Relaxed crystal structures

Ni3Ir (Pnma), relaxed in r2SCAN:
{"group": "Pnma", "cell": {"a": 4.449, "b": 8.299, "c": 5.061}, "sites": [["Ni", "4c", 0.082, 0.25, 0.1303], ["Ni", "8d", 0.252, 0.5021, 0.8771], ["Ir", "4c", 0.078, 0.25, 0.6234]]}

CaNi2 (Fd-3m), relaxed in OFR2:
{"group": "Fd-3m", "origin": 2, "cell": {"a": 7.084}, "sites": [["Ca", "8a", 0.125, 0.125, 0.125], ["Ni", "16d", 0.5, 0.5, 0.5]]}
